Relaxed surfaces of PdTi9O20 (I-4)

Miller indices refer to the conventional cell with roughly a = 8.5 Å, c = 9.6 Å. A slab's termination, or an adsorbate's site, needn't be the most stable one. Unless it was free, the lattice is the bulk crystal's, which may come from another functional.

A (121) slab (60 O, 3 Pd and 27 Ti atoms), relaxed in r2SCAN+U with the first 30 atoms held:
90
Lattice="7.6803 0 0 -1.2199 12.7301 0 0 0 24.1785" pbc="T T F"
O 2.03 0.576 9.61
O 4.87 3.122 9.592
O 0.014 5.672 9.597
O 2.847 8.212 9.597
O 5.669 10.777 9.59
Ti 0.779 1.979 10.329
Ti 3.64 4.462 10.32
Pd 6.46 7.043 10.332
Ti 1.642 9.577 10.321
Ti 4.419 12.153 10.361
O 6.812 0.965 10.487
O 1.954 3.525 10.468
O 4.774 6.007 10.465
O -0.009 8.606 10.483
O 2.761 11.143 10.51
O 4.416 0.778 11.07
O 7.248 3.328 11.071
O 2.412 5.867 11.072
O 5.227 8.413 11.067
O 0.369 10.95 11.058
Ti 5.587 2.325 11.216
Ti 0.742 4.883 11.241
Ti 3.558 7.391 11.223
Ti 6.412 9.972 11.2
Ti 1.516 12.516 11.201
O 1.509 1.181 11.918
O 4.362 3.686 11.946
O 2.36 8.787 11.949
O 5.152 11.306 11.938
O -0.507 6.236 11.999
O 1.013 1.674 6.108
O 3.886 4.268 6.09
O 6.69 6.797 6.097
O 1.846 9.32 6.094
O 4.676 11.86 6.103
O 1.015 4.577 6.702
O 3.827 7.104 6.703
O 6.662 9.654 6.672
O 5.911 2.064 6.804
O 1.781 12.163 6.8
Pd 4.694 0.479 6.868
Ti -0.017 2.921 6.897
Ti 2.772 5.456 6.884
Ti 5.575 8.024 6.893
Ti 0.737 10.497 6.893
O 3.444 1.87 7.491
O 6.323 4.386 7.496
Ti -0.208 5.958 7.529
O 1.466 6.903 7.503
O 4.29 9.418 7.506
Ti 5.425 11.015 7.518
O -0.55 11.987 7.505
Ti 1.766 0.777 7.58
Ti 4.684 3.43 7.559
Ti 2.629 8.452 7.56
O 0.582 2.244 8.444
O 3.375 4.77 8.425
O 6.195 7.361 8.419
O 1.354 9.838 8.434
O 4.234 12.339 8.391
O 5.849 2.011 13.104
O 1.006 4.596 13.11
O 3.826 7.123 13.116
O 6.651 9.681 13.115
O 1.779 12.238 13.142
Pd 1.762 0.891 13.956
Ti 4.643 3.422 13.994
Ti -0.268 5.993 14.027
Ti 2.565 8.541 13.991
Ti 5.377 11.03 14.006
O 2.992 2.453 14.087
O 5.757 4.988 14.066
O 0.9 7.543 14.069
O 3.694 10.096 14.056
O -1.146 12.56 14.065
Ti 6.471 1.308 14.641
Ti 1.65 3.901 14.639
Ti -0.407 8.994 14.648
Ti 4.435 6.447 14.652
Ti 2.375 11.575 14.717
O 0.568 2.224 14.824
O 3.382 4.782 14.816
O 6.203 7.323 14.836
O 1.334 9.889 14.842
O 4.171 12.424 14.839
O 3.357 7.66 15.449
O 5.466 2.567 15.452
O 0.537 5.075 15.455
O 6.14 10.144 15.462
O 2.541 0.02 15.592

A (121) slab (60 O, 3 Pd and 27 Ti atoms), relaxed in r2SCAN+U with the first 30 atoms held:
90
Lattice="7.6803 0 0 -1.2199 12.7301 0 0 0 24.1785" pbc="T T F"
O 1.013 1.674 6.106
O 3.886 4.268 6.088
O 6.69 6.797 6.096
O 1.846 9.32 6.092
O 4.676 11.86 6.101
O 1.015 4.577 6.701
O 3.827 7.104 6.701
O 6.662 9.654 6.67
O 5.911 2.064 6.802
O 1.781 12.163 6.799
Pd 4.694 0.479 6.867
Ti -0.017 2.921 6.896
Ti 2.772 5.456 6.882
Ti 5.575 8.024 6.892
Ti 0.737 10.497 6.891
O 3.444 1.87 7.49
O 6.323 4.386 7.494
Ti -0.208 5.958 7.528
O 1.466 6.903 7.502
O 4.29 9.418 7.504
Ti 5.425 11.015 7.517
O -0.55 11.987 7.504
Ti 1.766 0.777 7.578
Ti 4.684 3.43 7.557
Ti 2.629 8.452 7.559
O 0.582 2.244 8.443
O 3.375 4.77 8.424
O 6.195 7.361 8.418
O 1.354 9.838 8.432
O 4.234 12.339 8.389
O 0.038 5.661 9.541
O 2.034 0.571 9.562
O 4.873 3.117 9.551
O 2.858 8.206 9.562
O 5.656 10.78 9.568
Ti 0.824 1.939 10.4
Ti 3.683 4.407 10.41
Pd 6.501 7.008 10.369
Ti 1.698 9.517 10.411
Ti 4.488 12.078 10.439
O 6.848 0.918 10.469
O 2.001 3.472 10.475
O 4.817 5.965 10.461
O 0.026 8.577 10.483
O 2.798 11.106 10.488
O 4.431 0.752 11.012
O 7.267 3.304 11.027
O 2.436 5.842 11.027
O 5.259 8.387 11.049
O 0.395 10.932 11.02
Ti 5.587 2.311 11.089
Ti 0.73 4.898 11.103
Ti 3.57 7.378 11.102
Ti 6.418 9.979 11.084
Ti 1.531 12.51 11.065
O 1.558 1.118 11.934
O 4.426 3.612 11.959
O -0.416 6.167 12.006
O 2.429 8.72 11.968
O 5.191 11.256 11.96
O 5.93 1.927 13.036
O 1.08 4.513 13.04
O 3.902 7.037 13.047
O 6.72 9.605 13.048
O 1.873 12.139 13.057
Pd 1.877 0.764 13.939
Ti 4.764 3.287 14.016
Ti -0.139 5.855 14.046
Ti 2.689 8.409 14.027
Ti 5.491 10.901 14.044
O -1.03 12.437 14.042
O 3.104 2.324 14.058
O 5.877 4.86 14.054
O 1.019 7.416 14.067
O 3.811 9.968 14.072
Ti 6.584 1.188 14.536
Ti 1.759 3.778 14.526
Ti 4.552 6.321 14.542
Ti -0.296 8.871 14.54
Ti 2.475 11.465 14.614
O 3.485 4.667 14.732
O 0.673 2.11 14.763
O 6.303 7.215 14.754
O 1.43 9.781 14.764
O 4.272 12.32 14.768
O 5.59 2.424 15.423
O 0.671 4.931 15.425
O 3.49 7.511 15.425
O 6.278 10.006 15.44
O 1.441 12.62 15.55

A (121) slab with H2O added as an adsorbate (2 H, 61 O, 3 Pd and 27 Ti atoms), relaxed in r2SCAN+U with the first 30 atoms held:
93
Lattice="7.6803 0 0 -1.2199 12.7301 0 0 0 24.1785" pbc="T T F"
O 1.013 1.674 6.106
O 3.886 4.268 6.088
O 6.69 6.797 6.096
O 1.846 9.32 6.092
O 4.676 11.86 6.101
O 1.015 4.577 6.701
O 3.827 7.104 6.701
O 6.662 9.654 6.67
O 5.911 2.064 6.802
O 1.781 12.163 6.799
Pd 4.694 0.479 6.867
Ti -0.017 2.921 6.896
Ti 2.772 5.456 6.882
Ti 5.575 8.024 6.892
Ti 0.737 10.497 6.891
O 3.444 1.87 7.49
O 6.323 4.386 7.494
Ti -0.208 5.958 7.528
O 1.466 6.903 7.502
O 4.29 9.418 7.504
Ti 5.425 11.015 7.517
O -0.55 11.987 7.504
Ti 1.766 0.777 7.578
Ti 4.684 3.43 7.557
Ti 2.629 8.452 7.559
O 0.582 2.244 8.443
O 3.375 4.77 8.424
O 6.195 7.361 8.418
O 1.354 9.838 8.432
O 4.234 12.339 8.389
O 0.032 5.657 9.542
O 2.033 0.571 9.555
O 4.883 3.113 9.579
O 2.854 8.21 9.561
O 5.663 10.785 9.554
Ti 0.816 1.957 10.397
Ti 3.701 4.389 10.406
Pd 6.495 7.007 10.367
Ti 1.693 9.523 10.409
Ti 4.481 12.093 10.42
O 6.854 0.917 10.497
O 1.996 3.488 10.464
O 4.814 5.964 10.468
O 0.019 8.58 10.471
O 2.788 11.116 10.466
O 4.438 0.752 11.028
O 2.434 5.85 11.022
O 5.252 8.387 11.037
O 0.389 10.936 11.029
O 7.272 3.303 11.06
Ti 0.739 4.912 11.107
Ti 3.559 7.376 11.101
Ti 6.41 9.972 11.066
Ti 1.53 12.51 11.051
Ti 5.596 2.306 11.172
O 1.602 1.162 11.913
O 5.149 11.226 11.933
O 4.416 3.615 11.982
O -0.423 6.178 12.007
O 2.417 8.73 11.964
O 1.089 4.561 13.041
O 3.884 7.057 13.049
O 6.688 9.604 13.036
O 5.917 1.935 13.118
O 1.86 12.153 13.059
Pd 1.853 0.796 13.895
O -1.077 12.477 13.865
Ti 4.782 3.282 14.034
Ti -0.154 5.884 14.047
Ti 2.664 8.435 14.022
Ti 5.459 10.965 13.969
O 3.101 2.338 14.1
O 5.869 4.886 14.068
O 0.986 7.462 14.069
O 3.76 10.013 14.055
Ti 1.764 3.818 14.525
Ti 4.531 6.341 14.545
Ti -0.341 8.91 14.545
Ti 2.435 11.48 14.62
Ti 6.598 1.193 14.719
O 0.67 2.157 14.716
O 3.478 4.695 14.741
O 6.282 7.251 14.769
O 1.4 9.81 14.784
O 4.233 12.33 14.798
O 0.661 4.961 15.424
O 3.471 7.546 15.421
O 6.263 10.119 15.417
O 5.576 2.469 15.491
O 1.308 12.62 15.552
H 0.814 0.228 16.401
O 7.531 0.331 16.558
H 6.005 12.153 16.698

A (121) slab with H2O added as an adsorbate (2 H, 61 O, 3 Pd and 27 Ti atoms), relaxed in r2SCAN+U with the first 30 atoms held:
93
Lattice="7.6803 0 0 -1.2199 12.7301 0 0 0 24.1785" pbc="T T F"
O 2.541 0.02 6.088
O 5.466 2.567 6.229
O 0.537 5.075 6.226
O 3.357 7.66 6.231
O 6.14 10.144 6.218
O 6.203 7.323 6.844
O 1.334 9.889 6.838
O 4.171 12.424 6.842
O 0.568 2.224 6.856
O 3.382 4.782 6.864
Ti 6.471 1.308 7.039
Ti 1.65 3.901 7.042
Ti 4.435 6.447 7.028
Ti -0.407 8.994 7.032
Ti 2.375 11.575 6.963
O 2.992 2.453 7.593
O 5.757 4.988 7.614
O 0.9 7.543 7.611
O 3.694 10.096 7.624
O -1.146 12.56 7.615
Pd 1.762 0.891 7.724
Ti 4.643 3.422 7.686
Ti -0.268 5.993 7.653
Ti 2.565 8.541 7.69
Ti 5.377 11.03 7.674
O 1.779 12.238 8.538
O 5.849 2.011 8.576
O 1.006 4.596 8.57
O 3.826 7.123 8.564
O 6.651 9.681 8.565
O 1.492 1.189 9.718
O 4.361 3.685 9.684
O -0.495 6.246 9.661
O 2.363 8.791 9.676
O 5.125 11.32 9.69
Ti 5.537 2.365 10.538
Ti 0.666 4.969 10.517
Ti 3.528 7.419 10.52
Ti 6.367 10.03 10.545
O 4.371 0.813 10.617
O 7.208 3.368 10.6
O 2.381 5.9 10.593
O 5.195 8.457 10.613
O 0.344 10.989 10.595
Ti 1.473 12.576 10.57
O 6.783 0.984 11.163
Ti 0.77 2.005 11.218
O 1.939 3.537 11.16
Ti 3.622 4.455 11.222
O 4.753 6.032 11.199
O -0.039 8.644 11.172
Ti 1.641 9.578 11.209
O 2.741 11.173 11.164
Ti 4.43 12.139 11.204
Pd 6.437 7.075 11.318
O 1.977 0.63 12.086
O 4.812 3.175 12.092
O -0.016 5.717 12.113
O 2.776 8.25 12.065
O 5.623 10.875 12.071
O 0.519 2.305 13.167
O 3.3 4.822 13.178
O 1.291 9.9 13.169
O 6.135 7.427 13.265
O 4.21 12.431 13.261
O 4.233 9.506 14.043
Ti 1.673 0.882 14.113
Ti 4.584 3.532 14.131
Ti 2.564 8.546 14.065
Ti 5.344 11.11 14.148
O 3.376 1.938 14.181
O 6.225 4.484 14.175
Ti -0.321 6.081 14.17
O 1.363 7.012 14.161
O -0.623 12.072 14.16
Ti -0.109 3.019 14.678
Ti 2.662 5.542 14.68
Ti 0.681 10.581 14.689
Pd 4.621 0.551 14.776
O 5.83 2.148 14.839
O 1.707 12.245 14.847
O 0.929 4.662 14.904
O 3.732 7.186 14.888
Ti 5.469 8.141 14.858
O 6.611 9.748 14.96
O 0.916 1.787 15.537
O 1.842 9.445 15.543
O 3.769 4.376 15.551
O 6.595 6.897 15.607
O 4.578 11.892 15.584
H 3.659 9.008 16.691
O 4.629 8.987 16.763
H 4.872 9.921 16.84

A (121) slab with H2O added as an adsorbate (2 H, 61 O, 3 Pd and 27 Ti atoms), relaxed in r2SCAN+U with the first 30 atoms held:
93
Lattice="7.6803 0 0 -1.2199 12.7301 0 0 0 24.1785" pbc="T T F"
O 2.541 0.02 6.088
O 5.466 2.567 6.229
O 0.537 5.075 6.226
O 3.357 7.66 6.231
O 6.14 10.144 6.218
O 6.203 7.323 6.844
O 1.334 9.889 6.838
O 4.171 12.424 6.842
O 0.568 2.224 6.856
O 3.382 4.782 6.864
Ti 6.471 1.308 7.039
Ti 1.65 3.901 7.042
Ti 4.435 6.447 7.028
Ti -0.407 8.994 7.032
Ti 2.375 11.575 6.963
O 2.992 2.453 7.593
O 5.757 4.988 7.614
O 0.9 7.543 7.611
O 3.694 10.096 7.624
O -1.146 12.56 7.615
Pd 1.762 0.891 7.724
Ti 4.643 3.422 7.686
Ti -0.268 5.993 7.653
Ti 2.565 8.541 7.69
Ti 5.377 11.03 7.674
O 1.779 12.238 8.538
O 5.849 2.011 8.576
O 1.006 4.596 8.57
O 3.826 7.123 8.564
O 6.651 9.681 8.565
O -0.487 6.227 9.638
O 1.489 1.197 9.713
O 4.346 3.688 9.708
O 2.372 8.789 9.676
O 5.133 11.324 9.685
Ti 5.474 2.414 10.519
Ti 0.684 4.945 10.507
Ti 3.537 7.407 10.523
O 4.357 0.821 10.623
O 7.192 3.372 10.599
O 2.373 5.916 10.626
O 5.21 8.457 10.573
Ti 6.37 10.037 10.553
O 0.342 10.995 10.608
Ti 1.472 12.591 10.572
O -0.021 8.644 11.138
O 6.773 0.974 11.159
Ti 0.726 1.995 11.201
O 1.918 3.541 11.185
O 4.761 6.035 11.183
Ti 1.662 9.588 11.191
O 2.742 11.184 11.153
Ti 4.446 12.149 11.184
Pd 6.456 7.073 11.253
Ti 3.584 4.482 11.382
O 1.952 0.626 12.091
O 4.799 3.154 12.112
O -0.013 5.733 12.101
O 2.828 8.296 12.084
O 5.587 10.868 12.085
O 0.46 2.273 13.154
O 3.305 4.828 13.246
O 6.175 7.501 13.153
O 1.306 9.913 13.159
O 4.154 12.436 13.288
Ti 1.628 0.917 14.096
Ti 4.503 3.634 14.115
O 6.195 4.52 14.136
Ti -0.276 6.04 14.125
Ti 2.528 8.522 14.085
O 3.297 1.982 14.182
O 1.377 7.038 14.192
O 4.291 9.558 14.214
Ti 5.264 11.218 14.216
O -0.643 12.007 14.186
Ti -0.179 3.023 14.648
Ti 5.429 8.034 14.664
Ti 0.782 10.673 14.664
Pd 4.588 0.649 14.766
O 5.785 2.195 14.839
O 0.885 4.635 14.833
O 3.789 7.182 14.798
O 1.715 12.287 14.826
Ti 2.584 5.601 15.143
O 6.664 9.705 15.273
O 0.859 1.785 15.516
O 6.575 6.903 15.531
O 1.808 9.464 15.533
O 3.798 4.33 15.645
O 4.574 12.058 15.624
H -0.838 9.478 16.198
O 2.169 6.131 16.83
H 2.587 5.727 17.596

A (121) slab with H2O added as an adsorbate (2 H, 61 O, 3 Pd and 27 Ti atoms), relaxed in r2SCAN+U with the first 30 atoms held:
93
Lattice="7.6803 0 0 -1.2199 12.7301 0 0 0 24.1785" pbc="T T F"
O 1.013 1.674 6.106
O 3.886 4.268 6.088
O 6.69 6.797 6.096
O 1.846 9.32 6.092
O 4.676 11.86 6.101
O 1.015 4.577 6.701
O 3.827 7.104 6.701
O 6.662 9.654 6.67
O 5.911 2.064 6.802
O 1.781 12.163 6.799
Pd 4.694 0.479 6.867
Ti -0.017 2.921 6.896
Ti 2.772 5.456 6.882
Ti 5.575 8.024 6.892
Ti 0.737 10.497 6.891
O 3.444 1.87 7.49
O 6.323 4.386 7.494
Ti -0.208 5.958 7.528
O 1.466 6.903 7.502
O 4.29 9.418 7.504
Ti 5.425 11.015 7.517
O -0.55 11.987 7.504
Ti 1.766 0.777 7.578
Ti 4.684 3.43 7.557
Ti 2.629 8.452 7.559
O 0.582 2.244 8.443
O 3.375 4.77 8.424
O 6.195 7.361 8.418
O 1.354 9.838 8.432
O 4.234 12.339 8.389
O 4.871 3.117 9.541
O 2.039 0.574 9.553
O 0.047 5.655 9.564
O 2.855 8.204 9.564
O 5.651 10.781 9.568
O 6.835 0.927 10.442
Ti 0.82 1.957 10.392
Ti 3.678 4.42 10.399
Pd 6.505 7.007 10.369
Ti 1.694 9.514 10.413
Ti 4.481 12.083 10.436
O 2.008 3.468 10.497
O 4.814 5.975 10.45
O 0.024 8.578 10.486
O 2.795 11.107 10.485
O 4.423 0.755 11.015
O 7.273 3.304 11.041
O 2.441 5.841 11.046
O 5.256 8.393 11.047
O 0.391 10.929 11.015
Ti 1.524 12.505 11.049
Ti 5.589 2.309 11.07
Ti 3.574 7.385 11.105
Ti 6.411 9.98 11.085
Ti 0.736 4.9 11.167
O 1.51 1.081 11.911
O 4.455 3.646 11.938
O -0.418 6.181 12.014
O 2.421 8.725 11.971
O 5.188 11.268 11.96
O 5.914 1.93 13.016
O 1.073 4.526 13.11
O 3.901 7.061 13.051
O 6.704 9.62 13.053
O 1.845 12.148 13.06
Pd 1.836 0.787 13.896
O 3.066 2.353 13.892
Ti 4.713 3.31 13.945
Ti 2.669 8.418 14.035
Ti 5.467 10.912 14.044
O 5.873 4.872 14.053
Ti -0.132 5.837 14.058
O 1.009 7.437 14.084
O 3.77 10.007 14.069
O -1.064 12.451 14.069
Ti 6.535 1.211 14.53
Ti 4.561 6.343 14.54
Ti -0.317 8.881 14.546
Ti 2.445 11.49 14.62
O 0.617 2.117 14.726
Ti 1.76 3.769 14.68
O 3.487 4.683 14.732
O 6.294 7.23 14.759
O 1.407 9.811 14.787
O 4.237 12.332 14.779
O 5.484 2.424 15.401
O 3.485 7.531 15.426
O 6.243 10.011 15.442
O 0.643 4.962 15.483
O 1.433 12.728 15.549
H 2.445 1.823 16.45
O 2.489 2.79 16.579
H 3.427 2.963 16.731

A (121) slab with H2O added as an adsorbate (2 H, 61 O, 3 Pd and 27 Ti atoms), relaxed in r2SCAN+U with the first 30 atoms held:
93
Lattice="7.6803 0 0 -1.2199 12.7301 0 0 0 24.1785" pbc="T T F"
O 2.541 0.02 6.088
O 5.466 2.567 6.229
O 0.537 5.075 6.226
O 3.357 7.66 6.231
O 6.14 10.144 6.218
O 6.203 7.323 6.844
O 1.334 9.889 6.838
O 4.171 12.424 6.842
O 0.568 2.224 6.856
O 3.382 4.782 6.864
Ti 6.471 1.308 7.039
Ti 1.65 3.901 7.042
Ti 4.435 6.447 7.028
Ti -0.407 8.994 7.032
Ti 2.375 11.575 6.963
O 2.992 2.453 7.593
O 5.757 4.988 7.614
O 0.9 7.543 7.611
O 3.694 10.096 7.624
O -1.146 12.56 7.615
Pd 1.762 0.891 7.724
Ti 4.643 3.422 7.686
Ti -0.268 5.993 7.653
Ti 2.565 8.541 7.69
Ti 5.377 11.03 7.674
O 1.779 12.238 8.538
O 5.849 2.011 8.576
O 1.006 4.596 8.57
O 3.826 7.123 8.564
O 6.651 9.681 8.565
O -0.479 6.235 9.642
O 1.484 1.195 9.708
O 4.349 3.676 9.672
O 2.371 8.794 9.687
O 5.125 11.328 9.723
Ti 5.529 2.336 10.522
Ti 0.68 4.951 10.514
Ti 3.528 7.441 10.531
O 4.358 0.818 10.639
O 7.211 3.359 10.582
O 2.384 5.905 10.595
O 5.206 8.454 10.582
Ti 6.349 10.059 10.554
O 0.34 10.99 10.607
Ti 1.476 12.561 10.555
O 6.77 0.981 11.186
Ti 0.759 2.005 11.204
O 1.941 3.538 11.173
Ti 3.631 4.475 11.193
O 4.767 6.031 11.16
O -0.026 8.637 11.151
Ti 1.639 9.563 11.233
O 2.732 11.176 11.177
Pd 6.454 7.072 11.262
Ti 4.427 12.125 11.301
O 1.938 0.611 12.067
O 4.839 3.208 12.066
O -0.012 5.723 12.1
O 2.803 8.27 12.091
O 5.598 10.839 12.107
O 0.495 2.303 13.166
O 3.336 4.854 13.17
O 6.131 7.445 13.177
O 1.279 9.897 13.189
O 4.133 12.456 13.318
Ti 1.689 0.872 14.039
O 3.389 1.936 14.025
Ti 4.603 3.5 14.047
O 6.248 4.47 14.153
Ti -0.293 6.045 14.156
O 1.385 6.989 14.172
Ti 2.516 8.567 14.153
O 4.172 9.544 14.203
O -0.669 12.107 14.183
Ti 5.265 11.186 14.259
Ti -0.083 3.007 14.696
Ti 2.712 5.537 14.69
Ti 5.488 8.135 14.687
Ti 0.614 10.594 14.688
Pd 4.578 0.6 14.893
O 5.832 2.172 14.879
O 0.944 4.66 14.907
O 3.758 7.183 14.909
O 6.563 9.748 14.946
O 1.667 12.265 14.851
O 1.021 1.822 15.54
O 3.762 4.285 15.539
O 6.58 6.911 15.539
O 1.71 9.434 15.565
O 4.565 11.975 15.69
H 2.828 1.413 16.56
H 3.977 2.419 16.579
O 3.801 1.46 16.664

A (121) slab with NH3 added as an adsorbate (3 H, 1 N, 60 O, 3 Pd and 27 Ti atoms), relaxed in r2SCAN+U with the first 30 atoms held:
94
Lattice="7.6803 0 0 -1.2199 12.7301 0 0 0 24.1785" pbc="T T F"
O 1.013 1.674 6.106
O 3.886 4.268 6.088
O 6.69 6.797 6.096
O 1.846 9.32 6.092
O 4.676 11.86 6.101
O 1.015 4.577 6.701
O 3.827 7.104 6.701
O 6.662 9.654 6.67
O 5.911 2.064 6.802
O 1.781 12.163 6.799
Pd 4.694 0.479 6.867
Ti -0.017 2.921 6.896
Ti 2.772 5.456 6.882
Ti 5.575 8.024 6.892
Ti 0.737 10.497 6.891
O 3.444 1.87 7.49
O 6.323 4.386 7.494
Ti -0.208 5.958 7.528
O 1.466 6.903 7.502
O 4.29 9.418 7.504
Ti 5.425 11.015 7.517
O -0.55 11.987 7.504
Ti 1.766 0.777 7.578
Ti 4.684 3.43 7.557
Ti 2.629 8.452 7.559
O 0.582 2.244 8.443
O 3.375 4.77 8.424
O 6.195 7.361 8.418
O 1.354 9.838 8.432
O 4.234 12.339 8.389
O 0.034 5.663 9.539
O 2.038 0.568 9.581
O 4.87 3.117 9.55
O 2.857 8.209 9.557
O 5.653 10.78 9.56
Ti 0.838 1.922 10.398
Ti 3.676 4.404 10.41
Pd 6.496 7.009 10.367
Ti 1.694 9.527 10.404
Ti 4.482 12.089 10.431
O 6.847 0.921 10.465
O 1.998 3.47 10.475
O 4.814 5.966 10.456
O 0.022 8.579 10.475
O 2.799 11.106 10.502
O 4.436 0.752 11.023
O 7.267 3.306 11.019
O 2.431 5.84 11.017
O 5.252 8.388 11.044
O 0.396 10.931 11.023
Ti 5.594 2.32 11.087
Ti 0.722 4.892 11.099
Ti 3.566 7.373 11.09
Ti 6.418 9.979 11.07
Ti 1.539 12.507 11.123
O 1.553 1.127 11.947
O 4.42 3.617 11.959
O -0.425 6.165 12.003
O 2.415 8.712 11.959
O 5.2 11.269 11.95
O 5.937 1.956 13.031
O 1.071 4.52 13.038
O 3.881 7.033 13.04
O 6.706 9.609 13.031
O 1.871 12.145 13.102
Pd 1.879 0.771 13.945
Ti 4.756 3.297 14.018
Ti -0.154 5.864 14.038
Ti 2.661 8.436 13.988
O 3.789 9.987 14.013
Ti 5.467 10.923 14.002
O -1.027 12.444 14.038
O 3.101 2.34 14.063
O 5.858 4.878 14.057
O 0.996 7.423 14.055
Ti 6.599 1.21 14.521
Ti 1.748 3.788 14.526
Ti 4.528 6.338 14.54
Ti -0.326 8.88 14.524
Ti 2.486 11.461 14.746
O 0.667 2.129 14.772
O 3.473 4.684 14.75
O 6.286 7.224 14.757
O 1.397 9.774 14.756
O 4.288 12.343 14.754
O 5.583 2.426 15.422
O 0.658 4.946 15.424
O 3.485 7.568 15.418
O 6.228 10.005 15.425
O 1.401 12.667 15.573
H 3.617 9.865 16.7
N 3.118 10.748 16.794
H 3.737 11.408 17.247
H 2.318 10.598 17.398

A (121) slab with NH3 added as an adsorbate (3 H, 1 N, 60 O, 3 Pd and 27 Ti atoms), relaxed in r2SCAN+U with the first 30 atoms held:
94
Lattice="7.6803 0 0 -1.2199 12.7301 0 0 0 24.1785" pbc="T T F"
O 2.541 0.02 6.088
O 5.466 2.567 6.229
O 0.537 5.075 6.226
O 3.357 7.66 6.231
O 6.14 10.144 6.218
O 6.203 7.323 6.844
O 1.334 9.889 6.838
O 4.171 12.424 6.842
O 0.568 2.224 6.856
O 3.382 4.782 6.864
Ti 6.471 1.308 7.039
Ti 1.65 3.901 7.042
Ti 4.435 6.447 7.028
Ti -0.407 8.994 7.032
Ti 2.375 11.575 6.963
O 2.992 2.453 7.593
O 5.757 4.988 7.614
O 0.9 7.543 7.611
O 3.694 10.096 7.624
O -1.146 12.56 7.615
Pd 1.762 0.891 7.724
Ti 4.643 3.422 7.686
Ti -0.268 5.993 7.653
Ti 2.565 8.541 7.69
Ti 5.377 11.03 7.674
O 1.779 12.238 8.538
O 5.849 2.011 8.576
O 1.006 4.596 8.57
O 3.826 7.123 8.564
O 6.651 9.681 8.565
O 1.487 1.188 9.715
O 4.359 3.685 9.68
O -0.492 6.248 9.654
O 2.361 8.789 9.678
O 5.128 11.324 9.692
Ti 5.533 2.364 10.538
Ti 0.664 4.971 10.512
Ti 3.527 7.426 10.525
O 4.366 0.817 10.62
O 7.204 3.37 10.597
O 2.378 5.907 10.596
O 5.197 8.459 10.609
Ti 6.364 10.034 10.552
O 0.339 10.994 10.603
Ti 1.469 12.579 10.57
O 6.779 0.986 11.169
Ti 0.767 2.01 11.212
O 1.937 3.538 11.15
Ti 3.619 4.461 11.211
O 4.753 6.033 11.192
O -0.038 8.647 11.178
Ti 1.642 9.578 11.21
O 2.739 11.176 11.152
Ti 4.429 12.139 11.206
Pd 6.438 7.076 11.311
O 1.972 0.638 12.087
O 4.808 3.182 12.09
O -0.018 5.717 12.109
O 2.788 8.268 12.076
O 5.604 10.867 12.08
O 0.509 2.321 13.161
O 3.287 4.827 13.166
O 6.123 7.429 13.248
O 1.299 9.921 13.163
O 4.181 12.425 13.261
Ti 1.659 0.903 14.11
Ti 4.57 3.549 14.121
Ti 2.536 8.56 14.091
O 4.206 9.532 14.123
O 3.355 1.966 14.177
O 6.21 4.501 14.17
Ti -0.34 6.092 14.161
O 1.347 7.027 14.154
Ti 5.322 11.137 14.179
O -0.647 12.1 14.162
Ti -0.121 3.038 14.667
Ti 2.648 5.557 14.66
Ti 0.661 10.609 14.668
Pd 4.604 0.579 14.764
O 5.815 2.169 14.832
Ti 5.457 8.161 14.844
O 1.692 12.269 14.844
O 0.915 4.677 14.899
O 3.718 7.185 14.872
O 6.606 9.762 14.931
O 0.901 1.811 15.536
O 3.756 4.401 15.545
O 1.78 9.457 15.547
O 6.587 6.904 15.602
O 4.564 11.948 15.596
H 3.884 9.3 16.816
N 4.768 8.799 16.893
H 5.434 9.414 17.349
H 4.625 7.989 17.486

A (121) slab with NH3 added as an adsorbate (3 H, 1 N, 60 O, 3 Pd and 27 Ti atoms), relaxed in r2SCAN+U with the first 30 atoms held:
94
Lattice="7.6803 0 0 -1.2199 12.7301 0 0 0 24.1785" pbc="T T F"
O 1.013 1.674 6.106
O 3.886 4.268 6.088
O 6.69 6.797 6.096
O 1.846 9.32 6.092
O 4.676 11.86 6.101
O 1.015 4.577 6.701
O 3.827 7.104 6.701
O 6.662 9.654 6.67
O 5.911 2.064 6.802
O 1.781 12.163 6.799
Pd 4.694 0.479 6.867
Ti -0.017 2.921 6.896
Ti 2.772 5.456 6.882
Ti 5.575 8.024 6.892
Ti 0.737 10.497 6.891
O 3.444 1.87 7.49
O 6.323 4.386 7.494
Ti -0.208 5.958 7.528
O 1.466 6.903 7.502
O 4.29 9.418 7.504
Ti 5.425 11.015 7.517
O -0.55 11.987 7.504
Ti 1.766 0.777 7.578
Ti 4.684 3.43 7.557
Ti 2.629 8.452 7.559
O 0.582 2.244 8.443
O 3.375 4.77 8.424
O 6.195 7.361 8.418
O 1.354 9.838 8.432
O 4.234 12.339 8.389
O 0.032 5.658 9.538
O 2.035 0.572 9.557
O 4.882 3.112 9.574
O 2.857 8.211 9.56
O 5.659 10.783 9.558
Ti 0.818 1.951 10.399
Ti 3.702 4.387 10.405
Pd 6.497 7.007 10.367
Ti 1.695 9.521 10.41
Ti 4.485 12.092 10.428
O 6.852 0.916 10.49
O 1.999 3.481 10.468
O 4.815 5.964 10.463
O 0.022 8.578 10.473
O 2.794 11.112 10.475
O 4.437 0.751 11.03
O 7.273 3.303 11.05
O 2.434 5.849 11.014
O 5.255 8.386 11.04
O 0.392 10.933 11.021
Ti 0.74 4.908 11.099
Ti 3.562 7.372 11.095
Ti 6.413 9.973 11.067
Ti 1.531 12.51 11.053
Ti 5.597 2.306 11.167
O 1.584 1.142 11.923
O 5.171 11.238 11.945
O 4.417 3.619 11.976
O -0.42 6.174 12.005
O 2.42 8.723 11.965
O 1.096 4.555 13.032
O 3.89 7.043 13.044
O 6.702 9.602 13.036
O 5.924 1.94 13.102
O 1.854 12.138 13.052
Pd 1.864 0.783 13.913
Ti 4.791 3.269 14.031
Ti -0.146 5.865 14.042
Ti 2.674 8.414 14.02
Ti 5.468 10.931 13.992
O -1.06 12.46 13.954
O 3.108 2.329 14.082
O 5.878 4.872 14.064
O 1.001 7.438 14.069
O 3.781 9.986 14.058
Ti 1.776 3.806 14.508
Ti 4.542 6.325 14.536
Ti -0.325 8.888 14.536
Ti 2.445 11.463 14.604
Ti 6.601 1.169 14.704
O 0.682 2.155 14.713
O 3.488 4.683 14.743
O 6.293 7.232 14.762
O 1.412 9.79 14.778
O 4.235 12.315 14.77
O 0.669 4.939 15.421
O 3.482 7.525 15.421
O 6.265 10.063 15.422
O 5.572 2.457 15.488
O 1.372 12.612 15.554
H 0.693 0.206 16.576
N 7.401 0.49 16.705
H 5.681 12.429 17.097
H 7.378 1.247 17.378
